Crystal record: NaLiMgTe2 (P3m1)

This crystal was derived from NaLiMgS2 (P3m1; itself a constructed crystal) by replacing S by Te.

Method
We optimised the atoms and lattice with plane-wave r2SCAN in VASP, keeping the symmetry. For comparison we relaxed it with PBEsol (Quantum ESPRESSO).

Computing times, on virtual CPUs of a shared Intel Xeon server
Method | k-points | One run
r2SCAN (VASP) | 7×7×4 | not given
PBEsol (Quantum ESPRESSO) | 7×7×4 | 3 min on 1 CPU
SCAN (GPAW) | 7×7×4 | not given
MS1 (VASP) | 7×7×4 | not given
ωB97X (VASP) | 4×4×2 | not given
HSE06 (VASP) | 4×4×2 | not given
One run is the wall time to compute the 5-atom cell from scratch, at fixed geometry with those k-points, plus any analysis of its bands, orbitals and charges, which differs between methods.

Spin-orbit coupling is left out of the gap, though the crystal holds Te. A mobility here is the drift mobility that phonons alone allow, with no impurities, defects or alloy disorder; a Hall mobility can be 0.6 to 2 times that. It is from the Boltzmann equation at the r2SCAN geometry, with bands fitted to a separate HSE06 run and spin–orbit coupling added. The phonons and couplings are PBEsol's, as the program for them takes no meta-GGA. The phonons are adjusted to match the speeds of sound and zone-centre vibrations of r2SCAN (VASP), and PBEsol's permittivity is lowered by a rule tuned to measured ones. In tests with r2SCAN the mobility was 0.7 to 1.2 times the highest measured one for the purest crystals (Si, Ge, GaAs and InP). Across 33 crystals this ratio was typically 1.3, as it was with PBEsol, and between 0.8 and 5 in four cases out of five. A change of under about 10% can be numerical.

Structure
data_NaLiMgTe2
_symmetry_space_group_name_H-M 'P3m1'
_symmetry_Int_Tables_number 156
_cell_length_a 4.607
_cell_length_b 4.607
_cell_length_c 7.632
_cell_angle_alpha 90
_cell_angle_beta 90
_cell_angle_gamma 120
loop_
_atom_site_label
_atom_site_fract_x
_atom_site_fract_y
_atom_site_fract_z
Li1 0.3333 0.6667 0.3194
Na1 0 0 0.9984
Mg1 0.6667 0.3333 0.5865
Te1 0.3333 0.6667 0.7161
Te2 0.6667 0.3333 0.2263

Stability
At 0 K, r2SCAN finds no imaginary vibration at the zone centre.

Properties
Method | Band gap (eV) | Formation energy (eV/atom) | Volume per atom (Å³) | Electron mobility at 300 K (mean over directions), in cm²/(V s)
r2SCAN | 2.58 | −1.151 | 28.06 | 187
PBEsol | 1.88 | −0.941 | 27.48 | n/a

In r2SCAN the gap is direct; the valence edge is mainly Te p; the conduction edge is mainly Te s and Mg s. ωB97X typically makes a semiconductor's gap 4.2 eV too wide. The hybrid ωB97X in the program VASP disagrees on the band gap, giving 7.08 eV.